Relaxed structures: P63/m PrBr3(10-10) on R-3m RbYS2(10-14)

2 cells of PrBr3(10-10) on 2 of RbYS2(10-14), with [1-210] along [1-210]; the film is strained by +2.0% and +0.6% in the plane and −1.2% along its normal. The learned potential PET-MAD placed the film on the substrate, for up to three pairs of terminations. DFT then relaxed up to 6 Å on each side of the interface, with the rest of the substrate held and the rest of the film rigid, and the same atoms of each slab alone.

The interface (36 Br, 12 Pr, 14 Rb, 28 S and 14 Y atoms), relaxed in r2SCAN+rVV10:
104
Lattice="8.095 0 0 0 8.9362 0 0 0 53.76" pbc="T T F"
Rb 0.006 6.787 6.809
Rb 4.053 6.787 6.809
S 2.026 0.532 6.851
S 6.073 0.532 6.851
Y -0.001 2.256 7.285
Y 4.047 2.256 7.285
S 2.025 4.167 7.275
S 6.072 4.167 7.275
S 0.001 2.355 9.924
S 4.048 2.355 9.924
Y 2.023 4.265 10.033
Y 6.071 4.265 10.033
Rb 2.026 8.656 10.026
Rb 6.073 8.656 10.026
S 0 6.103 10.247
S 4.047 6.103 10.247
S 2.024 4.202 12.814
S 6.071 4.202 12.814
Rb 0 1.603 13.038
Rb 4.048 1.603 13.038
Y 0 6.071 13.038
Y 4.048 6.071 13.038
S 2.024 7.941 13.262
S 6.071 7.941 13.262
S 0 6.035 15.802
S 4.048 6.035 15.802
Rb 2.024 3.437 16.026
Rb 6.071 3.437 16.026
Y 2.024 7.905 16.026
Y 6.071 7.905 16.026
S 0 0.838 16.249
S 4.048 0.838 16.249
S 2.024 7.868 18.789
S 6.071 7.868 18.789
Y 0 0.802 19.013
Y 4.048 0.802 19.013
Rb 0 5.27 19.013
Rb 4.048 5.27 19.013
S 2.024 2.671 19.237
S 6.071 2.671 19.237
S 8.085 0.78 21.735
S 4.051 0.766 21.795
Y 2.032 2.617 22.012
Y 6.055 2.62 21.994
Rb 6.042 7.116 22.024
Rb 2.052 7.156 22.088
S 0.017 4.522 22.218
S 4.019 4.534 22.248
S 2.042 2.583 24.734
S 6.034 2.569 24.739
Rb 0.032 8.882 24.748
Y 4.07 4.438 24.929
Y 8.042 4.424 24.913
S 6.05 6.217 25.187
Rb 4.14 0.012 25.671
S 1.984 6.105 25.935
Br 7.943 3.679 27.704
Br 8.032 8.637 27.791
Br 3.302 3.773 28.771
Pr 1.242 6.13 28.771
Br 3.295 8.516 28.923
Br 6.113 6.176 29.511
Pr 1.118 1.692 29.6
Br 6.064 1.697 29.698
Br 0.341 4.067 31.2
Br 0.344 8.294 31.275
Pr 5.261 3.973 31.488
Br 3.164 6.145 31.549
Pr 5.272 8.365 31.509
Br 3.141 1.725 31.823
Br 6.492 1.698 33.201
Br 6.492 6.166 33.201
Br 3.968 3.948 34.385
Br 3.968 8.416 34.385
Br 7.366 3.932 35.815
Br 7.366 8.4 35.815
Pr 5.238 1.703 36.074
Pr 5.238 6.171 36.074
Br 2.049 1.707 36.391
Br 2.049 6.176 36.391
Br 4.364 3.937 37.986
Br 4.364 8.405 37.986
Pr 1.174 3.94 38.303
Pr 1.174 8.408 38.303
Br 7.141 1.716 38.563
Br 7.141 6.184 38.563
Br 2.445 1.698 39.993
Br 2.445 6.166 39.993
Br 8.016 3.948 41.176
Br 8.016 8.416 41.176
Br 3.272 3.939 42.648
Br 3.272 8.407 42.648
Pr 1.159 1.708 42.903
Pr 1.159 6.177 42.903
Br 6.082 1.708 43.152
Br 6.082 6.176 43.152
Br 0.272 3.943 44.839
Br 0.272 8.412 44.839
Pr 5.247 3.944 45.11
Pr 5.247 8.412 45.11
Br 3.056 1.706 45.445
Br 3.056 6.174 45.445
Br 6.182 1.707 46.909
Br 6.182 6.175 46.909

The strained slab of P63/m PrBr3(10-10) alone (36 Br and 12 Pr atoms), relaxed in r2SCAN+rVV10:
48
Lattice="8.095 0 0 0 8.9362 0 0 0 33.6" pbc="T T F"
Br 0.275 3.95 7.142
Br 0.274 8.419 7.142
Br 3.375 3.951 8.59
Br 3.375 8.419 8.589
Pr 1.189 1.716 8.948
Pr 1.189 6.185 8.948
Br 6.177 1.716 9.173
Br 6.177 6.184 9.173
Br 0.354 3.95 10.877
Br 0.354 8.418 10.876
Pr 5.274 3.95 11.097
Pr 5.273 8.418 11.096
Br 3.163 1.718 11.349
Br 3.163 6.187 11.349
Br 6.503 1.712 12.814
Br 6.503 6.181 12.814
Br 3.979 3.962 13.998
Br 3.979 8.43 13.998
Br 7.376 3.946 15.428
Br 7.376 8.415 15.428
Pr 5.249 1.717 15.687
Pr 5.249 6.186 15.687
Br 2.059 1.722 16.004
Br 2.059 6.19 16.004
Br 4.375 3.951 17.599
Br 4.375 8.419 17.599
Pr 1.185 3.954 17.917
Pr 1.185 8.422 17.917
Br 7.152 1.73 18.176
Br 7.152 6.198 18.176
Br 2.455 1.712 19.606
Br 2.455 6.181 19.606
Br 8.026 3.962 20.79
Br 8.026 8.43 20.79
Br 3.283 3.953 22.262
Br 3.283 8.421 22.262
Pr 1.17 1.723 22.516
Pr 1.17 6.191 22.516
Br 6.093 1.722 22.765
Br 6.093 6.19 22.765
Br 0.283 3.958 24.452
Br 0.283 8.426 24.452
Pr 5.258 3.958 24.723
Pr 5.258 8.426 24.723
Br 3.066 1.72 25.058
Br 3.066 6.188 25.058
Br 6.193 1.721 26.522
Br 6.193 6.189 26.522
